Relaxed structures from a DFT study of the reaction O-Sn(NMe2)3* + H2O → O-Sn(NMe2)2(OH)* + HNMe2 (co-reactant's ligand exchange; following O-H* + Sn(NMe2)4 → O-Sn(NMe2)3* + HNMe2; the grafted Sn is bonded to one O and one OH of the surface) on hydroxylated rutile SnO2(110), with 4.7 terminal OH and 4.7 bridging OH per nm²

They can include metastable forms and reference structures, such as a clean host or a free molecule. Learned potentials proposed many of the starting structures, and made any amorphous part.

A slab (C4H36N2O109Sn49), relaxed in r2SCAN+rVV10 with the first 90 atoms held:
200
Lattice="11.7086 0 0 4.0184 10.9974 0 0 0 32.5" pbc="T T F"
H 0.828 0.143 6.003
H 3.453 1.976 6.006
H 6.062 3.806 6
H 8.692 5.643 6.003
H 11.317 7.475 6.007
H 13.927 9.304 6.001
O 2.922 1.295 6.444
O 5.537 3.125 6.444
O 8.164 4.962 6.444
O 10.786 6.794 6.445
O 13.402 8.622 6.445
O 4.319 10.459 6.444
H 6.565 1.755 6.693
H 9.187 3.588 6.692
H 11.807 5.422 6.694
H 2.718 7.256 6.695
H 5.341 9.089 6.694
H 7.963 10.921 6.693
O 7.095 1.01 7.107
O 9.716 2.843 7.107
O 12.337 4.676 7.109
O 3.249 6.51 7.108
O 5.871 8.343 7.108
O 8.492 10.176 7.108
O 9.669 0.12 8.24
O 12.29 1.953 8.241
O 3.202 3.786 8.242
O 5.824 5.618 8.24
O 8.445 7.452 8.241
O 11.066 9.284 8.242
Sn 2.659 1.777 8.392
Sn 5.279 3.61 8.392
Sn 7.901 5.443 8.391
Sn 10.522 7.275 8.392
Sn 13.143 9.109 8.392
Sn 4.056 10.942 8.392
Sn 8.5 1.793 8.464
Sn 11.122 3.626 8.466
Sn 2.034 5.459 8.466
Sn 4.655 7.292 8.465
Sn 7.277 9.125 8.466
Sn 9.898 10.958 8.466
O 4.719 1.633 8.638
O 7.339 3.466 8.635
O 9.961 5.299 8.638
O 12.582 7.132 8.638
O 3.494 8.965 8.635
O 6.116 10.798 8.637
O 7.262 0.776 9.745
O 9.883 2.609 9.745
O 12.504 4.442 9.746
O 3.417 6.274 9.746
O 6.038 8.107 9.745
O 8.659 9.94 9.746
O 11.658 0.071 10.449
O 5.192 3.738 10.449
O 7.813 5.57 10.449
O 2.571 1.904 10.45
O 10.434 7.403 10.45
O 13.056 9.236 10.45
Sn 1.314 0.911 11.747
O 5.114 1.058 11.712
Sn 3.936 2.744 11.747
O 7.735 2.891 11.712
Sn 6.556 4.577 11.747
O 10.356 4.724 11.713
Sn 9.178 6.41 11.747
O 12.977 6.557 11.713
Sn 11.799 8.243 11.747
O 3.89 8.39 11.713
Sn 14.42 10.076 11.748
O 6.511 10.223 11.714
Sn 7.173 0.904 11.802
Sn 9.794 2.737 11.802
Sn 12.415 4.57 11.802
Sn 3.328 6.403 11.802
Sn 5.949 8.236 11.802
Sn 8.57 10.069 11.802
O 9.226 0.759 11.857
O 11.847 2.592 11.857
O 2.76 4.425 11.858
O 5.381 6.258 11.858
O 8.002 8.091 11.858
O 10.623 9.924 11.857
O 2.657 1.782 13.054
O 5.278 3.615 13.054
O 7.899 5.448 13.054
O 10.52 7.28 13.054
O 13.141 9.114 13.054
O 4.054 10.947 13.054
O 7.125 0.966 13.848
O 9.746 2.804 13.847
O 12.366 4.638 13.847
O 3.282 6.471 13.847
O 5.907 8.301 13.849
O 8.527 10.134 13.851
Sn 11.7 0.016 15.101
O 9.645 0.165 15.058
Sn 2.61 1.848 15.106
O 12.265 1.994 15.058
Sn 5.227 3.681 15.105
O 3.175 3.827 15.055
Sn 7.851 5.512 15.096
Sn 13.709 5.51 15.149
O 5.796 5.663 15.06
Sn 10.474 7.346 15.096
O 8.418 7.493 15.055
Sn 13.1 9.183 15.1
O 11.043 9.327 15.065
Sn 5.845 0.009 15.159
O 4.667 1.694 15.191
Sn 8.463 1.844 15.151
O 7.284 3.529 15.181
Sn 11.088 3.676 15.153
O 9.91 5.361 15.185
O 12.533 7.196 15.188
Sn 4.626 7.347 15.151
O 3.449 9.028 15.174
Sn 7.246 9.175 15.152
O 6.068 10.859 15.19
O 9.822 2.688 16.446
O 12.452 4.521 16.448
O 3.367 6.358 16.445
O 7.192 0.871 16.453
O 5.974 8.216 16.462
O 8.59 10.026 16.464
O 7.763 5.62 17.15
O 11.646 0.105 17.163
O 2.537 1.939 17.17
O 5.138 3.782 17.17
O 10.391 7.459 17.151
O 13.058 9.288 17.157
O 7.676 2.947 18.266
O 10.308 4.786 18.27
O 12.936 6.611 18.267
O 3.857 8.449 18.308
O 5.041 1.087 18.357
Sn 6.519 4.618 18.436
Sn 9.145 6.441 18.422
Sn 11.789 8.281 18.406
Sn 1.271 0.959 18.454
Sn 7.126 0.971 18.512
Sn 3.895 2.775 18.467
Sn 9.735 2.808 18.499
Sn 12.37 4.634 18.505
Sn 3.288 6.464 18.49
Sn 5.903 8.312 18.52
Sn 8.561 10.098 18.523
Sn 14.405 10.132 18.463
O 6.501 10.284 18.453
O 9.197 0.8 18.642
O 11.799 2.642 18.618
O 2.74 4.468 18.64
O 7.964 8.095 18.628
O 10.65 9.955 18.56
O 5.363 6.299 18.658
O 2.576 1.863 19.788
O 5.31 3.568 19.812
O 7.928 5.402 19.792
O 10.542 7.268 19.789
O 13.178 9.063 19.806
O 4.056 10.944 19.802
H 5.843 2.824 20.221
H 8.453 4.646 20.2
H 11.072 6.526 20.205
H 13.704 8.312 20.207
O 9.461 3.302 20.445
O 6.878 1.42 20.468
O 12.112 5.138 20.453
O 3.036 6.907 20.452
O 8.701 10.159 20.543
H 2.703 1.266 20.614
O 5.594 8.563 20.555
H 4.975 7.855 20.813
H 9.062 9.313 20.839
H 6.323 0.732 20.867
H 8.983 2.598 20.907
H 11.571 4.469 20.897
H 2.491 6.221 20.865
H 11.899 2.28 21.097
H 7.308 10.567 21.329
O 2.541 0.133 21.653
Sn 4.734 10.334 21.662
C 11.935 2.23 22.184
H 1.238 2.516 22.513
N 11.536 0.915 22.648
H 11.236 2.983 22.574
H 13.726 8.067 22.705
H 4.253 6.795 22.772
N 3.959 8.898 22.85
H 13.788 9.833 22.868
H 5.716 7.759 23.046
C 14.26 8.901 23.183
C 4.649 7.696 23.262
C 11.572 0.872 24.101
H 4.537 7.557 24.347
H 14.12 8.8 24.27
H 0.845 1.157 24.512
H 10.835 1.579 24.504
H 15.345 10.875 24.472

A slab (C4H36N2O109Sn49), relaxed in r2SCAN+rVV10 with the first 90 atoms held:
200
Lattice="11.7086 0 0 4.0184 10.9974 0 0 0 32.5" pbc="T T F"
H 0.828 0.143 6.003
H 3.453 1.976 6.006
H 6.062 3.806 6
H 8.692 5.643 6.003
H 11.317 7.475 6.007
H 13.927 9.304 6.001
O 2.922 1.295 6.444
O 5.537 3.125 6.444
O 8.164 4.962 6.444
O 10.786 6.794 6.445
O 13.402 8.622 6.445
O 4.319 10.459 6.444
H 6.565 1.755 6.693
H 9.187 3.588 6.692
H 11.807 5.422 6.694
H 2.718 7.256 6.695
H 5.341 9.089 6.694
H 7.963 10.921 6.693
O 7.095 1.01 7.107
O 9.716 2.843 7.107
O 12.337 4.676 7.109
O 3.249 6.51 7.108
O 5.871 8.343 7.108
O 8.492 10.176 7.108
O 9.669 0.12 8.24
O 12.29 1.953 8.241
O 3.202 3.786 8.242
O 5.824 5.618 8.24
O 8.445 7.452 8.241
O 11.066 9.284 8.242
Sn 2.659 1.777 8.392
Sn 5.279 3.61 8.392
Sn 7.901 5.443 8.391
Sn 10.522 7.275 8.392
Sn 13.143 9.109 8.392
Sn 4.056 10.942 8.392
Sn 8.5 1.793 8.464
Sn 11.122 3.626 8.466
Sn 2.034 5.459 8.466
Sn 4.655 7.292 8.465
Sn 7.277 9.125 8.466
Sn 9.898 10.958 8.466
O 4.719 1.633 8.638
O 7.339 3.466 8.635
O 9.961 5.299 8.638
O 12.582 7.132 8.638
O 3.494 8.965 8.635
O 6.116 10.798 8.637
O 7.262 0.776 9.745
O 9.883 2.609 9.745
O 12.504 4.442 9.746
O 3.417 6.274 9.746
O 6.038 8.107 9.745
O 8.659 9.94 9.746
O 11.658 0.071 10.449
O 5.192 3.738 10.449
O 7.813 5.57 10.449
O 2.571 1.904 10.45
O 10.434 7.403 10.45
O 13.056 9.236 10.45
Sn 1.314 0.911 11.747
O 5.114 1.058 11.712
Sn 3.936 2.744 11.747
O 7.735 2.891 11.712
Sn 6.556 4.577 11.747
O 10.356 4.724 11.713
Sn 9.178 6.41 11.747
O 12.977 6.557 11.713
Sn 11.799 8.243 11.747
O 3.89 8.39 11.713
Sn 14.42 10.076 11.748
O 6.511 10.223 11.714
Sn 7.173 0.904 11.802
Sn 9.794 2.737 11.802
Sn 12.415 4.57 11.802
Sn 3.328 6.403 11.802
Sn 5.949 8.236 11.802
Sn 8.57 10.069 11.802
O 9.226 0.759 11.857
O 11.847 2.592 11.857
O 2.76 4.425 11.858
O 5.381 6.258 11.858
O 8.002 8.091 11.858
O 10.623 9.924 11.857
O 2.657 1.782 13.054
O 5.278 3.615 13.054
O 7.899 5.448 13.054
O 10.52 7.28 13.054
O 13.141 9.114 13.054
O 4.054 10.947 13.054
O 7.123 0.969 13.849
O 9.747 2.805 13.845
O 12.371 4.637 13.846
O 3.281 6.469 13.847
O 5.903 8.301 13.847
O 8.526 10.137 13.85
O 5.8 5.666 15.049
Sn 11.698 0.015 15.101
O 9.647 0.161 15.058
Sn 2.607 1.844 15.1
Sn 8.468 1.844 15.15
O 12.262 1.995 15.052
Sn 5.231 3.684 15.094
O 3.174 3.825 15.058
Sn 7.855 5.516 15.098
Sn 10.475 7.35 15.106
O 8.421 7.496 15.056
Sn 7.245 9.176 15.148
Sn 13.093 9.181 15.106
O 11.038 9.328 15.057
Sn 5.842 0.011 15.167
O 4.667 1.697 15.183
O 7.29 3.53 15.182
Sn 11.089 3.68 15.15
O 9.913 5.366 15.179
Sn 13.711 5.509 15.152
O 12.533 7.195 15.189
Sn 4.622 7.343 15.151
O 3.444 9.027 15.189
O 6.063 10.856 15.178
O 7.218 0.847 16.448
O 9.832 2.691 16.443
O 12.442 4.538 16.45
O 3.358 6.363 16.451
O 5.969 8.212 16.453
O 8.583 10.02 16.465
O 5.152 3.806 17.141
O 11.64 0.107 17.165
O 2.522 1.917 17.156
O 7.784 5.638 17.15
O 10.407 7.468 17.171
O 13.025 9.284 17.166
O 5.074 1.116 18.222
O 7.691 2.951 18.263
O 10.314 4.794 18.26
Sn 3.91 2.776 18.402
Sn 6.538 4.615 18.421
Sn 9.151 6.462 18.44
O 12.96 6.628 18.357
O 3.828 8.423 18.363
Sn 14.393 10.131 18.44
O 6.449 10.255 18.401
Sn 1.273 0.952 18.471
Sn 7.131 0.968 18.505
Sn 9.748 2.82 18.498
Sn 12.368 4.638 18.508
Sn 3.301 6.428 18.508
Sn 5.896 8.293 18.502
Sn 11.781 8.293 18.467
Sn 8.527 10.138 18.532
O 9.208 0.826 18.627
O 11.822 2.633 18.646
O 2.723 4.426 18.571
O 5.388 6.291 18.586
O 10.59 9.957 18.636
O 7.971 8.13 18.677
O 2.703 1.756 19.796
O 5.308 3.57 19.772
O 7.929 5.412 19.791
O 10.557 7.234 19.813
O 13.093 9.232 19.776
O 4.073 10.913 19.801
H 3.288 1.03 20.179
H 5.838 2.823 20.184
H 8.47 4.665 20.199
H 11.085 6.49 20.225
O 9.503 3.351 20.441
O 6.842 1.433 20.451
O 12.131 5.068 20.469
O 3.324 6.432 20.523
O 8.364 10.721 20.455
O 5.567 8.404 20.554
H 13.572 8.945 20.634
H 6.24 0.774 20.833
H 5.158 7.55 20.776
H 9.038 2.663 20.935
H 11.574 4.389 20.879
H 2.66 5.809 20.852
H 7.65 10.301 20.99
H 9.614 0.69 21.214
H 3.16 7.804 21.358
Sn 4.438 10.05 21.624
O 14.66 8.706 21.72
C 9.691 0.617 22.3
N 6.34 10.379 22.345
H 2.002 1.469 22.446
H 13.056 10.789 22.624
N 11.074 0.451 22.711
H 9.285 1.54 22.739
H 6.808 8.347 22.654
H 3.654 0.931 22.794
C 2.592 0.693 22.933
C 6.98 9.316 23.12
H 8.063 9.487 23.143
H 2.385 0.728 24.01
C 11.142 0.257 24.151
H 6.63 9.284 24.162
H 0.453 0.033 24.471
H 14.506 10.442 24.506
H 10.831 1.176 24.666

A slab (C4H36N2O109Sn49), relaxed in r2SCAN+rVV10 with the first 90 atoms held:
200
Lattice="11.7086 0 0 4.0184 10.9974 0 0 0 32.5" pbc="T T F"
H 0.828 0.143 6.003
H 3.453 1.976 6.006
H 6.062 3.806 6
H 8.692 5.643 6.003
H 11.317 7.475 6.007
H 13.927 9.304 6.001
O 2.922 1.295 6.444
O 5.537 3.125 6.444
O 8.164 4.962 6.444
O 10.786 6.794 6.445
O 13.402 8.622 6.445
O 4.319 10.459 6.444
H 6.565 1.755 6.693
H 9.187 3.588 6.692
H 11.807 5.422 6.694
H 2.718 7.256 6.695
H 5.341 9.089 6.694
H 7.963 10.921 6.693
O 7.095 1.01 7.107
O 9.716 2.843 7.107
O 12.337 4.676 7.109
O 3.249 6.51 7.108
O 5.871 8.343 7.108
O 8.492 10.176 7.108
O 9.669 0.12 8.24
O 12.29 1.953 8.241
O 3.202 3.786 8.242
O 5.824 5.618 8.24
O 8.445 7.452 8.241
O 11.066 9.284 8.242
Sn 2.659 1.777 8.392
Sn 5.279 3.61 8.392
Sn 7.901 5.443 8.391
Sn 10.522 7.275 8.392
Sn 13.143 9.109 8.392
Sn 4.056 10.942 8.392
Sn 8.5 1.793 8.464
Sn 11.122 3.626 8.466
Sn 2.034 5.459 8.466
Sn 4.655 7.292 8.465
Sn 7.277 9.125 8.466
Sn 9.898 10.958 8.466
O 4.719 1.633 8.638
O 7.339 3.466 8.635
O 9.961 5.299 8.638
O 12.582 7.132 8.638
O 3.494 8.965 8.635
O 6.116 10.798 8.637
O 7.262 0.776 9.745
O 9.883 2.609 9.745
O 12.504 4.442 9.746
O 3.417 6.274 9.746
O 6.038 8.107 9.745
O 8.659 9.94 9.746
O 11.658 0.071 10.449
O 5.192 3.738 10.449
O 7.813 5.57 10.449
O 2.571 1.904 10.45
O 10.434 7.403 10.45
O 13.056 9.236 10.45
Sn 1.314 0.911 11.747
O 5.114 1.058 11.712
Sn 3.936 2.744 11.747
O 7.735 2.891 11.712
Sn 6.556 4.577 11.747
O 10.356 4.724 11.713
Sn 9.178 6.41 11.747
O 12.977 6.557 11.713
Sn 11.799 8.243 11.747
O 3.89 8.39 11.713
Sn 14.42 10.076 11.748
O 6.511 10.223 11.714
Sn 7.173 0.904 11.802
Sn 9.794 2.737 11.802
Sn 12.415 4.57 11.802
Sn 3.328 6.403 11.802
Sn 5.949 8.236 11.802
Sn 8.57 10.069 11.802
O 9.226 0.759 11.857
O 11.847 2.592 11.857
O 2.76 4.425 11.858
O 5.381 6.258 11.858
O 8.002 8.091 11.858
O 10.623 9.924 11.857
O 2.657 1.782 13.054
O 5.278 3.615 13.054
O 7.899 5.448 13.054
O 10.52 7.28 13.054
O 13.141 9.114 13.054
O 4.054 10.947 13.054
O 7.118 0.977 13.849
O 9.744 2.814 13.846
O 12.37 4.629 13.847
O 3.283 6.463 13.845
O 5.906 8.3 13.844
O 8.52 10.147 13.849
O 9.644 0.168 15.036
O 11.028 9.33 15.035
Sn 11.691 0.012 15.104
Sn 2.607 1.846 15.097
Sn 8.468 1.845 15.149
O 12.261 1.992 15.059
Sn 5.23 3.685 15.097
O 3.174 3.824 15.056
Sn 7.858 5.519 15.1
O 5.803 5.667 15.055
Sn 4.62 7.343 15.147
Sn 10.479 7.354 15.118
O 8.426 7.499 15.058
Sn 7.247 9.178 15.139
Sn 13.089 9.182 15.094
Sn 5.842 0.012 15.167
O 4.665 1.698 15.188
O 7.29 3.535 15.193
Sn 11.089 3.679 15.155
O 9.915 5.368 15.195
Sn 13.706 5.507 15.152
O 12.53 7.189 15.17
O 3.447 9.025 15.168
O 6.061 10.858 15.195
O 7.209 0.858 16.449
O 9.829 2.694 16.447
O 3.362 6.349 16.444
O 5.988 8.203 16.441
O 12.448 4.523 16.458
O 8.575 10.026 16.47
O 5.147 3.807 17.15
O 13.009 9.285 17.113
O 11.611 0.099 17.167
O 2.524 1.936 17.156
O 7.789 5.653 17.16
O 10.422 7.488 17.192
O 5.066 1.128 18.249
O 7.685 2.959 18.281
O 10.307 4.784 18.296
O 12.948 6.604 18.324
O 3.854 8.428 18.271
Sn 1.26 0.955 18.427
Sn 3.904 2.788 18.421
Sn 6.538 4.624 18.419
Sn 9.167 6.474 18.443
O 6.445 10.255 18.432
Sn 7.131 0.967 18.505
Sn 9.746 2.808 18.504
Sn 12.37 4.64 18.521
Sn 3.278 6.465 18.497
Sn 5.893 8.286 18.479
Sn 11.82 8.32 18.513
Sn 8.527 10.143 18.536
Sn 14.349 10.094 18.452
O 9.198 0.825 18.622
O 2.737 4.448 18.643
O 5.383 6.292 18.596
O 10.574 9.97 18.644
O 11.824 2.635 18.656
O 7.957 8.133 18.721
O 2.684 1.741 19.797
O 5.31 3.584 19.79
O 7.935 5.415 19.802
O 10.552 7.237 19.831
O 13.165 9.139 19.751
O 4.075 10.925 19.778
H 3.279 1.018 20.173
H 5.844 2.839 20.192
H 8.462 4.678 20.215
H 11.078 6.489 20.233
O 6.863 1.43 20.465
O 9.5 3.195 20.486
O 12.107 5.059 20.486
O 3.317 6.692 20.509
O 5.394 8.422 20.545
O 8.378 10.743 20.47
H 4.75 7.676 20.663
H 6.234 0.786 20.829
H 8.85 2.567 20.836
H 11.547 4.377 20.882
H 2.933 5.909 20.922
H 7.777 10.245 21.063
H 14.321 8.526 21.327
Sn 4.702 10.188 21.545
H 13.252 10.574 21.76
H 11.279 1.403 21.853
N 14.634 9.038 22.171
O 11.824 0.869 22.446
H 6.72 8 22.419
N 6.5 10.093 22.503
C 13.514 9.916 22.585
H 12.648 9.293 22.816
H 2.521 1.166 22.885
H 4.066 7.409 22.886
C 6.985 8.836 23.063
H 8.08 8.871 23.128
C 3.263 8.06 23.227
C 2.872 0.237 23.327
H 3.966 0.265 23.386
H 14.097 7.45 23.46
H 13.813 10.501 23.452
H 3.577 8.595 24.124
H 6.603 8.652 24.078
H 2.476 0.174 24.349

A slab (C4H36N2O109Sn49), relaxed in r2SCAN+rVV10 with the first 90 atoms held:
200
Lattice="11.7086 0 0 4.0184 10.9974 0 0 0 32.5" pbc="T T F"
H 0.828 0.143 6.003
H 3.453 1.976 6.006
H 6.062 3.806 6
H 8.692 5.643 6.003
H 11.317 7.475 6.007
H 13.927 9.304 6.001
O 2.922 1.295 6.444
O 5.537 3.125 6.444
O 8.164 4.962 6.444
O 10.786 6.794 6.445
O 13.402 8.622 6.445
O 4.319 10.459 6.444
H 6.565 1.755 6.693
H 9.187 3.588 6.692
H 11.807 5.422 6.694
H 2.718 7.256 6.695
H 5.341 9.089 6.694
H 7.963 10.921 6.693
O 7.095 1.01 7.107
O 9.716 2.843 7.107
O 12.337 4.676 7.109
O 3.249 6.51 7.108
O 5.871 8.343 7.108
O 8.492 10.176 7.108
O 9.669 0.12 8.24
O 12.29 1.953 8.241
O 3.202 3.786 8.242
O 5.824 5.618 8.24
O 8.445 7.452 8.241
O 11.066 9.284 8.242
Sn 2.659 1.777 8.392
Sn 5.279 3.61 8.392
Sn 7.901 5.443 8.391
Sn 10.522 7.275 8.392
Sn 13.143 9.109 8.392
Sn 4.056 10.942 8.392
Sn 8.5 1.793 8.464
Sn 11.122 3.626 8.466
Sn 2.034 5.459 8.466
Sn 4.655 7.292 8.465
Sn 7.277 9.125 8.466
Sn 9.898 10.958 8.466
O 4.719 1.633 8.638
O 7.339 3.466 8.635
O 9.961 5.299 8.638
O 12.582 7.132 8.638
O 3.494 8.965 8.635
O 6.116 10.798 8.637
O 7.262 0.776 9.745
O 9.883 2.609 9.745
O 12.504 4.442 9.746
O 3.417 6.274 9.746
O 6.038 8.107 9.745
O 8.659 9.94 9.746
O 11.658 0.071 10.449
O 5.192 3.738 10.449
O 7.813 5.57 10.449
O 2.571 1.904 10.45
O 10.434 7.403 10.45
O 13.056 9.236 10.45
Sn 1.314 0.911 11.747
O 5.114 1.058 11.712
Sn 3.936 2.744 11.747
O 7.735 2.891 11.712
Sn 6.556 4.577 11.747
O 10.356 4.724 11.713
Sn 9.178 6.41 11.747
O 12.977 6.557 11.713
Sn 11.799 8.243 11.747
O 3.89 8.39 11.713
Sn 14.42 10.076 11.748
O 6.511 10.223 11.714
Sn 7.173 0.904 11.802
Sn 9.794 2.737 11.802
Sn 12.415 4.57 11.802
Sn 3.328 6.403 11.802
Sn 5.949 8.236 11.802
Sn 8.57 10.069 11.802
O 9.226 0.759 11.857
O 11.847 2.592 11.857
O 2.76 4.425 11.858
O 5.381 6.258 11.858
O 8.002 8.091 11.858
O 10.623 9.924 11.857
O 2.657 1.782 13.054
O 5.278 3.615 13.054
O 7.899 5.448 13.054
O 10.52 7.28 13.054
O 13.141 9.114 13.054
O 4.054 10.947 13.054
O 7.127 0.961 13.85
O 9.742 2.81 13.846
O 12.361 4.643 13.849
O 3.273 6.476 13.843
O 5.909 8.3 13.843
O 8.535 10.132 13.851
O 12.26 1.999 15.038
O 3.174 3.834 15.037
Sn 11.703 0.022 15.102
O 9.649 0.166 15.062
Sn 2.61 1.849 15.097
Sn 8.463 1.845 15.148
Sn 5.223 3.679 15.112
Sn 7.847 5.513 15.098
O 5.791 5.661 15.059
Sn 4.62 7.345 15.136
Sn 10.473 7.346 15.099
O 8.419 7.493 15.056
Sn 7.252 9.18 15.148
Sn 13.099 9.185 15.1
O 11.042 9.327 15.069
Sn 5.843 0.01 15.173
O 4.672 1.694 15.174
O 7.281 3.53 15.192
Sn 11.087 3.677 15.158
O 9.906 5.361 15.19
Sn 13.707 5.509 15.152
O 12.533 7.198 15.193
O 3.45 9.033 15.183
O 6.067 10.856 15.173
O 9.82 2.69 16.448
O 3.36 6.366 16.443
O 5.981 8.196 16.434
O 7.208 0.862 16.455
O 12.447 4.533 16.459
O 8.587 10.024 16.478
O 2.536 1.948 17.123
O 11.661 0.136 17.165
O 5.119 3.776 17.178
O 7.756 5.625 17.155
O 10.392 7.458 17.154
O 13.049 9.297 17.158
O 5.064 1.1 18.32
O 7.683 2.945 18.286
O 10.301 4.791 18.287
O 12.933 6.629 18.319
O 3.857 8.451 18.277
Sn 6.509 4.606 18.428
Sn 9.14 6.449 18.427
Sn 11.777 8.296 18.414
Sn 14.425 10.144 18.431
O 6.474 10.254 18.41
Sn 1.307 0.982 18.472
Sn 7.125 0.965 18.512
Sn 3.863 2.761 18.491
Sn 9.739 2.809 18.504
Sn 12.371 4.635 18.522
Sn 3.283 6.476 18.492
Sn 5.909 8.297 18.467
O 11.79 2.647 18.633
O 5.361 6.297 18.643
O 10.627 9.955 18.602
Sn 8.527 10.138 18.562
O 9.205 0.796 18.655
O 2.736 4.499 18.652
O 7.963 8.102 18.651
O 2.617 1.818 19.743
O 5.311 3.58 19.818
O 7.917 5.402 19.796
O 10.539 7.268 19.796
O 13.176 9.103 19.797
O 4.094 10.907 19.806
H 5.838 2.837 20.223
H 8.443 4.662 20.21
H 11.067 6.525 20.209
H 13.687 8.372 20.234
O 6.889 1.395 20.479
O 9.492 3.244 20.477
O 12.077 5.093 20.479
O 3.131 6.963 20.476
O 5.532 8.465 20.527
O 8.537 10.27 20.572
H 4.96 7.696 20.742
H 6.287 0.728 20.848
H 11.458 4.446 20.849
H 8.903 2.585 20.875
H 8.866 9.423 20.898
H 2.645 6.278 20.954
H 2.162 1.22 21.129
H 13.861 10.466 21.537
H 11.66 2.004 21.561
Sn 4.623 10.043 21.637
N 1.699 0.901 22.025
O 14.469 10.226 22.246
C 12.404 1.943 22.356
H 1.2 2.907 22.444
H 3.575 0.215 22.657
H 7.246 8.996 22.696
C 2.767 0.833 23.044
H 6.48 7.436 22.993
H 3.146 1.842 23.222
H 11.907 1.697 23.294
C 6.54 8.476 23.344
N 5.249 9.145 23.364
H 4.137 7.353 23.733
H 2.376 0.408 23.966
C 4.273 8.375 24.122
H 3.308 8.874 24.125
H 6.956 8.458 24.36
H 4.622 8.283 25.158
